Relaxed point defects in CaGa2O4 (Pnma)

Each is one defect in a periodic cell, named by the atoms that it adds and removes. Nearby atoms may have rearranged, and its site needn't be the most stable one. Unless it was free, the lattice is the bulk crystal's, which may come from another functional.

One interstitial Ag atom (AgCa16Ga32O64, charge +1), loosely relaxed in r2SCAN:
113
Lattice="-9.1143 -5.9678 0 9.1143 -5.9678 0 0 -5.9678 10.5643" pbc="T T T"
O 1.118 -9.726 0.22
O -8.052 -6.729 0.227
O 1.22 -6.739 0.206
O 1.078 -3.743 0.231
Ag -2.282 -7.258 0.528
O 3.752 -3.788 0.742
O 3.82 -9.711 0.767
O -5.348 -6.773 0.792
O 3.853 -6.736 0.777
Ga -0.711 -9.741 1.047
Ga 8.36 -6.717 1.091
Ga -0.762 -3.707 1.092
Ga 5.182 -8.214 1.184
Ga 5.186 -5.274 1.171
Ga -4.264 -8.353 1.306
Ga -0.252 -6.584 1.296
Ga -4.063 -5.175 1.299
Ca 2.176 -11.214 1.648
O -2.722 -9.709 1.706
Ca 2.294 -8.262 1.658
Ca -7.028 -8.212 1.664
O 6.445 -6.723 1.708
Ca 2.308 -5.205 1.682
O -2.685 -3.719 1.724
O -3.033 -6.519 2.231
O -0.239 -11.183 2.274
O -0.174 -8.216 2.25
O -0.244 -2.235 2.288
O -0.14 -5.117 2.354
O 4.328 -8.209 3.001
O -4.984 -5.171 3.037
O 4.331 -5.22 2.997
O -4.926 -8.248 3.055
O 1.835 -12.685 3.603
O 1.841 -9.679 3.606
O 1.874 -6.714 3.559
O 1.872 -3.732 3.625
Ca -2.341 -11.177 3.651
Ca -2.364 -8.184 3.686
Ca 6.775 -8.196 3.659
Ca -2.306 -5.167 3.787
Ga 0.587 -11.178 4.099
Ga -8.523 -8.2 4.123
Ga 0.608 -8.212 4.123
Ga -5.331 -9.715 4.234
Ga 3.775 -9.683 4.213
Ga -5.335 -6.699 4.207
Ga 3.821 -6.72 4.177
Ga 0.652 -5.207 4.16
O -0.741 -12.674 4.499
O -0.744 -9.683 4.504
O -0.709 -6.716 4.504
O -0.711 -3.706 4.544
O 5.63 -6.713 5.046
O -3.496 -9.7 5.056
O 5.607 -9.687 5.063
O -3.509 -6.712 5.074
O -5.634 -11.205 5.519
O 3.472 -8.197 5.518
O 3.471 -11.189 5.558
O -5.628 -8.21 5.559
O 0.751 -11.184 6.038
O 0.771 -14.164 6.057
O 0.749 -8.208 6.055
O 0.767 -5.243 6.062
Ga -0.519 -12.681 6.408
Ga -3.812 -11.191 6.362
Ga 5.285 -11.205 6.393
Ga -0.587 -9.691 6.448
Ga -3.81 -8.213 6.402
Ga 5.296 -8.216 6.363
Ga 8.559 -9.704 6.466
Ga -0.575 -6.727 6.462
O -1.841 -14.187 6.932
Ca 2.369 -12.684 6.932
O -1.844 -11.184 6.928
Ca -6.747 -9.712 6.936
Ca 2.333 -9.699 6.917
Ca 2.356 -6.726 6.942
O -1.853 -5.235 6.948
O -1.86 -8.215 6.977
O -4.302 -12.688 7.56
O 4.815 -12.694 7.595
O -4.287 -9.73 7.589
O 4.796 -9.706 7.562
O 0.319 -15.717 8.23
O 0.27 -12.685 8.27
O 0.233 -9.706 8.271
O 0.244 -6.733 8.277
Ca -2.183 -12.663 8.623
Ca 6.871 -9.777 8.849
O 2.732 -14.197 8.859
O -6.385 -11.22 8.881
O 2.706 -11.207 8.855
Ca -2.199 -9.725 8.949
O 2.693 -8.226 8.858
Ca -2.202 -6.748 8.916
Ga 0.825 -14.224 9.401
Ga -5.132 -12.706 9.41
Ga 3.989 -12.71 9.397
Ga 0.785 -11.179 9.434
Ga -5.114 -9.736 9.396
Ga 3.954 -9.728 9.357
Ga -8.346 -11.215 9.452
Ga 0.757 -8.219 9.457
O -3.855 -14.215 9.777
O 5.3 -11.207 9.802
O -3.792 -8.239 9.809
O -3.783 -11.25 9.87
O -0.97 -14.393 10.091
O 8.044 -11.223 10.314
O -1.074 -8.224 10.33
O -0.991 -11.221 10.36

One interstitial Ag atom (AgCa16Ga32O64, charge +3), loosely relaxed in r2SCAN:
113
Lattice="-9.1143 -5.9678 0 9.1143 -5.9678 0 0 -5.9678 10.5643" pbc="T T T"
O -7.721 -6.667 0.066
O 1.063 -9.718 0.232
O 1.072 -3.723 0.222
O 1.036 -6.694 0.26
O 3.778 -9.714 0.773
O 3.782 -6.733 0.78
O 3.792 -3.738 0.803
Ga -0.732 -9.68 1.136
Ga -0.735 -3.718 1.122
Ga 5.09 -8.221 1.216
O -5.248 -6.787 1.157
Ga -0.758 -6.711 1.158
Ga 8.237 -6.695 1.167
Ga 5.13 -5.254 1.242
Ga -3.911 -8.248 1.273
Ga -3.908 -5.181 1.303
O -2.684 -9.723 1.722
Ca -6.936 -8.249 1.734
Ca 2.175 -8.198 1.654
O 6.379 -6.722 1.734
Ca 2.171 -5.24 1.691
O -2.688 -3.7 1.712
O -2.671 -6.698 1.766
Ca 2.156 -11.122 1.851
O -0.219 -11.208 2.289
O -0.224 -8.207 2.324
O -0.233 -5.196 2.309
O -0.206 -2.19 2.27
O 4.294 -8.212 3.015
O 4.288 -5.209 3
O -4.766 -8.225 3.055
O -4.776 -5.179 3.069
O 1.869 -12.665 3.647
Ca 6.794 -8.195 3.594
O 1.855 -6.701 3.631
O 1.855 -3.711 3.634
Ca -2.339 -11.156 3.652
O 1.852 -9.686 3.664
Ca -2.33 -8.187 3.698
Ca -2.32 -5.216 3.701
Ga -8.536 -8.177 4.146
Ga 0.58 -8.192 4.135
Ga 0.574 -5.199 4.128
Ga 0.553 -11.19 4.17
Ga -5.307 -9.692 4.205
Ga 3.796 -9.675 4.224
Ga -5.292 -6.705 4.22
Ga 3.796 -6.695 4.172
O -0.758 -12.669 4.526
O -0.75 -9.697 4.536
O -0.749 -6.698 4.538
O -0.755 -3.693 4.518
O 5.65 -6.673 4.959
O -3.477 -9.671 5.062
O 5.648 -9.7 5.078
O -3.479 -6.699 5.086
O -5.614 -11.174 5.524
O -5.623 -8.18 5.536
O 3.506 -11.163 5.574
O 3.524 -8.182 5.552
O 0.711 -14.143 6.074
O 0.714 -11.193 6.088
O 0.717 -8.195 6.072
O 0.692 -5.188 6.066
Ga 5.44 -8.156 6.163
Ga -3.781 -11.114 6.335
Ga 5.305 -11.196 6.398
Ga -3.816 -8.181 6.403
Ga -0.61 -12.666 6.481
Ga -0.626 -9.687 6.474
Ga 8.485 -9.67 6.463
Ga -0.635 -6.703 6.47
Ca -6.805 -9.642 6.838
Ca 2.267 -6.653 6.838
Ca 2.322 -12.674 6.925
Ca 2.287 -9.71 6.86
O -1.893 -14.16 6.976
O -1.888 -11.172 6.989
O 7.202 -11.166 7.01
O -1.886 -8.19 7.002
O -4.186 -12.674 7.435
O 4.784 -12.661 7.61
O -4.295 -9.686 7.6
O 4.747 -9.592 7.716
O 0.128 -15.604 8.288
O 0.179 -12.677 8.312
O 0.17 -9.708 8.3
O 0.205 -6.705 8.285
O -6.604 -11.001 8.618
Ga 4.346 -7.905 8.581
O 2.61 -8.416 8.791
O 2.668 -14.168 8.872
O 2.605 -11.318 8.871
Ca -2.224 -9.682 8.93
Ca -2.236 -6.718 8.921
Ca -2.164 -12.645 8.985
Ca 6.908 -9.718 8.977
Ga 3.949 -12.776 9.405
Ga -8.486 -11.11 9.396
Ga -5.156 -9.602 9.351
Ga 0.687 -8.225 9.434
Ga 0.721 -14.156 9.492
Ga 0.677 -11.201 9.49
Ga 3.787 -10.077 9.541
O -3.808 -8.224 9.834
O -3.652 -14.181 9.943
O -3.964 -11.259 9.877
O 5.28 -11.244 9.854
Ag -5.841 -12.103 10.03
O -1.072 -14.175 10.386
O -1.143 -11.152 10.376
O 8.05 -11.244 10.377
O -1.034 -8.131 10.375

One interstitial Ag atom (AgCa16Ga32O64, charge -1), loosely relaxed in r2SCAN:
113
Lattice="-9.1143 -5.9678 0 9.1143 -5.9678 0 0 -5.9678 10.5643" pbc="T T T"
O 1.062 -9.679 0.259
O 1.086 -6.713 0.274
O 1.063 -3.747 0.258
O 3.806 -9.719 0.742
O 3.805 -3.707 0.743
O 3.804 -6.713 0.783
O -8.156 -6.71 0.86
Ga -0.749 -9.683 1.125
O -5.181 -6.712 1.123
Ga -0.746 -3.741 1.123
Ga -3.958 -8.194 1.209
Ga 5.116 -8.227 1.168
Ga -0.739 -6.712 1.152
Ga 8.278 -6.712 1.183
Ga -3.956 -5.23 1.208
Ga 5.114 -5.199 1.168
O -2.71 -9.688 1.695
Ca 2.207 -8.201 1.661
O 6.385 -6.713 1.69
Ca 2.207 -5.225 1.662
O -2.708 -3.737 1.694
Ca 2.23 -11.13 1.819
Ca -6.886 -8.263 1.819
O -2.625 -6.713 1.77
O -0.212 -8.205 2.325
O -0.211 -5.221 2.325
O -0.362 -11.117 2.379
O -0.36 -2.308 2.378
O 4.293 -8.213 2.986
O 4.293 -5.214 2.986
O -4.759 -8.256 3.075
O -4.758 -5.171 3.075
Ca -2.368 -11.175 3.627
Ca 6.747 -8.22 3.626
O 1.868 -6.714 3.603
O 1.855 -12.682 3.669
O 1.86 -9.687 3.663
Ca -2.333 -8.199 3.658
Ca -2.332 -5.227 3.657
O 1.86 -3.741 3.663
Ga 0.539 -11.194 4.125
Ga -8.574 -8.205 4.125
Ga 0.589 -8.197 4.142
Ga 0.59 -5.231 4.143
Ga -5.279 -9.713 4.213
Ga 3.834 -9.683 4.211
Ga -5.276 -6.713 4.2
Ga 3.804 -6.714 4.191
O -0.78 -12.683 4.509
O -0.738 -6.714 4.54
O -0.758 -9.676 4.553
O -0.757 -3.752 4.553
O -3.457 -9.695 5.05
O 5.657 -9.698 5.049
O 5.638 -6.714 4.959
O -3.451 -6.712 5.066
O -5.603 -11.205 5.527
O 3.517 -11.21 5.536
O -5.596 -8.185 5.536
O 3.511 -8.191 5.526
O 0.727 -14.147 6.043
O 0.726 -11.217 6.042
O 0.734 -8.197 6.085
O 0.735 -5.23 6.085
Ga -3.748 -11.159 6.326
Ga 5.365 -8.233 6.325
Ga -0.586 -12.682 6.437
Ga 5.321 -11.196 6.406
Ga -3.794 -8.193 6.407
Ga -0.626 -9.699 6.467
Ga 8.488 -9.695 6.467
Ga -0.596 -6.713 6.48
Ca -6.799 -9.653 6.778
Ca 2.314 -9.741 6.777
O -1.847 -14.168 6.945
Ca 2.351 -12.682 6.937
O -1.847 -11.194 6.945
O -1.874 -8.201 6.995
Ca 2.372 -6.714 7.046
O -1.873 -5.224 6.994
O -4.062 -12.68 7.436
O 4.815 -12.679 7.587
O -4.269 -9.702 7.569
O 4.845 -9.69 7.569
O 0.08 -15.553 8.279
O 0.247 -12.681 8.288
O 0.079 -9.81 8.279
O 0.148 -6.713 8.314
O -6.624 -10.756 8.629
O 2.49 -8.638 8.626
O 2.681 -14.093 8.872
Ca -2.002 -12.681 8.922
O 2.681 -11.269 8.871
Ca -2.24 -9.7 8.939
Ca 6.873 -9.694 8.939
Ca -2.223 -6.713 8.95
Ga -4.697 -12.681 9.163
Ga -5.22 -9.68 9.343
Ga 3.893 -9.713 9.343
Ga 3.953 -12.68 9.396
Ga -8.462 -11.025 9.363
Ga 0.654 -8.369 9.36
Ga 0.781 -14.148 9.491
Ga 0.783 -11.215 9.49
O -3.704 -14.175 9.825
O -3.704 -11.185 9.824
O 5.28 -11.184 9.801
O -3.832 -8.208 9.8
Ag -6.746 -12.682 10.06
O 8.046 -11.182 10.343
O -1.067 -8.211 10.343
O -1.048 -14.162 10.374
O -1.048 -11.2 10.374

One interstitial Ag atom (AgCa16Ga32O64, atomic moments summing to 0.9 μB), loosely relaxed in r2SCAN:
113
Lattice="-9.1143 -5.9678 0 9.1143 -5.9678 0 0 -5.9678 10.5643" pbc="T T T"
O 1.059 -3.732 0.25
O 1.058 -9.693 0.25
O 1.088 -6.713 0.268
O 3.807 -9.724 0.745
O -8.172 -6.71 0.734
O 3.806 -3.701 0.746
O 3.801 -6.713 0.779
O -5.187 -6.712 1.041
Ga -0.759 -9.681 1.133
Ga -0.758 -3.745 1.134
Ga -3.959 -8.204 1.23
Ga 5.118 -8.221 1.176
Ga -0.739 -6.713 1.154
Ga 8.278 -6.714 1.185
Ga -3.958 -5.22 1.229
Ga 5.117 -5.205 1.176
O -2.711 -9.687 1.707
Ca 2.208 -8.203 1.663
O 6.385 -6.713 1.696
Ca 2.207 -5.223 1.665
O -2.71 -3.738 1.707
Ca 2.21 -11.14 1.791
Ca -6.906 -8.253 1.792
O -2.642 -6.712 1.763
O -0.217 -8.204 2.322
O -0.217 -5.222 2.323
O -0.345 -11.131 2.365
O -0.343 -2.295 2.364
O 4.295 -8.215 2.989
O 4.295 -5.211 2.989
O -4.776 -8.239 3.063
O -4.775 -5.186 3.062
O 1.852 -12.682 3.647
Ca -2.364 -11.175 3.635
O 1.856 -9.689 3.648
Ca 6.75 -8.219 3.635
O 1.867 -6.714 3.608
O 1.857 -3.739 3.648
Ca -2.334 -8.196 3.67
Ca -2.333 -5.23 3.67
Ga 0.547 -11.19 4.123
Ga -8.567 -8.208 4.123
Ga 0.589 -8.197 4.142
Ga 0.59 -5.231 4.143
Ga -5.291 -9.706 4.21
Ga 3.822 -9.687 4.209
Ga -5.287 -6.712 4.206
Ga 3.807 -6.713 4.185
O -0.772 -12.683 4.508
O -0.738 -6.714 4.545
O -0.754 -9.676 4.551
O -0.754 -3.752 4.552
O 5.635 -6.714 4.982
O -3.464 -9.69 5.055
O 5.651 -9.703 5.055
O -3.462 -6.712 5.075
O -5.61 -11.196 5.524
O 3.507 -11.203 5.534
O -5.607 -8.191 5.535
O 3.504 -8.198 5.523
O 0.729 -14.153 6.043
O 0.729 -11.209 6.043
O 0.735 -8.194 6.092
O 0.735 -5.232 6.093
Ga -3.76 -11.16 6.33
Ga 5.354 -8.234 6.33
Ga -0.581 -12.681 6.427
Ga 5.314 -11.196 6.405
Ga -3.8 -8.195 6.406
Ga -0.62 -9.701 6.464
Ga 8.494 -9.693 6.465
Ga -0.592 -6.712 6.487
Ca -6.795 -9.656 6.82
Ca 2.318 -9.738 6.818
Ca 2.349 -12.681 6.929
O -1.853 -14.164 6.954
O -1.853 -11.198 6.954
O -1.866 -8.198 7.003
Ca 2.385 -6.713 6.992
O -1.867 -5.228 7.003
O -4.135 -12.681 7.449
O 4.805 -12.68 7.589
O -4.28 -9.703 7.575
O 4.834 -9.691 7.575
O 0.111 -15.561 8.276
O 0.265 -12.681 8.281
O 0.111 -9.802 8.275
O 0.184 -6.714 8.356
O -6.59 -10.84 8.661
O 2.525 -8.556 8.659
O 2.679 -14.114 8.868
Ca -1.948 -12.681 8.908
O 2.679 -11.248 8.867
Ca -2.235 -9.698 8.928
Ca 6.879 -9.696 8.928
Ca -2.238 -6.714 8.952
Ga -4.606 -12.682 9.211
Ga 3.95 -12.68 9.397
Ga -8.504 -11.026 9.392
Ga -5.206 -9.668 9.353
Ga 3.908 -9.726 9.354
Ga 0.611 -8.37 9.391
Ga 0.781 -14.148 9.494
Ga 0.784 -11.214 9.494
O -3.699 -14.183 9.831
O -3.699 -11.179 9.83
O 5.277 -11.184 9.805
O -3.837 -8.21 9.805
Ag -6.686 -12.684 9.966
O 8.018 -11.175 10.347
O -1.095 -8.221 10.348
O -1.045 -14.165 10.371
O -1.044 -11.198 10.371

One interstitial Ag atom (AgCa16Ga32O64, charge +2, atomic moments summing to 0.9 μB), loosely relaxed in r2SCAN:
113
Lattice="-9.1143 -5.9678 0 9.1143 -5.9678 0 0 -5.9678 10.5643" pbc="T T T"
O 1.104 -9.712 0.217
O -8.066 -6.736 0.227
O 1.249 -6.743 0.206
O 1.041 -3.784 0.236
Ag -2.147 -7.308 0.541
O 3.752 -3.76 0.737
O 3.81 -9.702 0.755
O -5.379 -6.753 0.782
O 3.865 -6.724 0.776
Ga -0.699 -9.773 1.044
Ga 8.356 -6.72 1.095
Ga -0.778 -3.694 1.122
Ga 5.19 -8.2 1.18
Ga 5.197 -5.251 1.164
Ga -4.288 -8.299 1.305
Ga -4.085 -5.156 1.269
Ga -0.139 -6.556 1.366
Ca 2.167 -11.211 1.652
O -2.708 -9.643 1.678
Ca 2.318 -8.264 1.66
Ca -7.044 -8.213 1.666
O 6.448 -6.706 1.707
Ca 2.347 -5.189 1.697
O -2.691 -3.726 1.723
O -3.065 -6.564 2.121
O -0.213 -8.21 2.231
O -0.242 -11.186 2.278
O -0.248 -2.229 2.297
O -0.156 -5.091 2.385
O 4.334 -8.205 2.997
O -4.955 -5.176 3.031
O 4.348 -5.208 2.991
O -4.929 -8.24 3.057
O 1.861 -6.714 3.536
O 1.835 -12.68 3.603
O 1.839 -9.674 3.596
O 1.873 -3.73 3.631
Ca -2.338 -11.18 3.657
Ca -2.37 -8.195 3.704
Ca 6.775 -8.196 3.671
Ca -2.321 -5.179 3.759
Ga 0.587 -11.179 4.107
Ga -8.524 -8.197 4.131
Ga 0.611 -8.216 4.139
Ga -5.329 -9.707 4.236
Ga 3.781 -9.684 4.209
Ga -5.343 -6.698 4.211
Ga 3.826 -6.718 4.175
Ga 0.654 -5.198 4.175
O -0.74 -12.671 4.504
O -0.742 -9.681 4.501
O -0.708 -6.724 4.497
O -0.718 -3.71 4.547
O 5.628 -6.712 5.05
O -3.497 -9.7 5.058
O 5.609 -9.693 5.064
O -3.509 -6.711 5.061
O -5.639 -11.208 5.508
O 3.469 -8.198 5.509
O 3.472 -11.185 5.552
O -5.626 -8.208 5.562
O 0.748 -11.179 6.046
O 0.767 -14.164 6.063
O 0.747 -8.215 6.069
O 0.764 -5.249 6.069
Ga -0.521 -12.681 6.413
Ga -3.817 -11.19 6.359
Ga 5.288 -11.203 6.389
Ga -3.812 -8.211 6.404
Ga 5.29 -8.216 6.357
Ga -0.592 -9.697 6.451
Ga 8.552 -9.704 6.463
Ga -0.581 -6.731 6.46
O -1.847 -14.186 6.928
Ca 2.371 -12.683 6.926
O -1.849 -11.189 6.931
Ca -6.749 -9.714 6.927
Ca 2.337 -9.7 6.918
Ca 2.356 -6.728 6.944
O -1.855 -5.241 6.944
O -1.863 -8.22 6.976
O -4.317 -12.693 7.564
O 4.819 -12.687 7.592
O -4.289 -9.732 7.588
O 4.796 -9.693 7.575
O 0.313 -15.721 8.229
O 0.271 -12.684 8.282
O 0.208 -9.728 8.297
O 0.239 -6.744 8.279
Ca -2.217 -12.674 8.608
Ca 6.863 -9.796 8.82
O 2.736 -14.193 8.852
O -6.395 -11.214 8.88
O 2.71 -11.207 8.855
Ca -2.208 -9.735 8.944
O 2.701 -8.232 8.88
Ca -2.201 -6.756 8.914
Ga 0.845 -14.228 9.382
Ga -5.145 -12.688 9.412
Ga 3.995 -12.704 9.394
Ga -8.35 -11.223 9.443
Ga 0.806 -11.199 9.432
Ga -5.118 -9.729 9.385
Ga 3.953 -9.729 9.363
Ga 0.744 -8.227 9.458
O -3.804 -14.171 9.832
O 5.301 -11.192 9.8
O -3.79 -8.237 9.805
O -3.781 -11.248 9.866
O -0.975 -14.409 10.03
O 8.042 -11.225 10.313
O -1.083 -8.245 10.338
O -1.025 -11.319 10.439
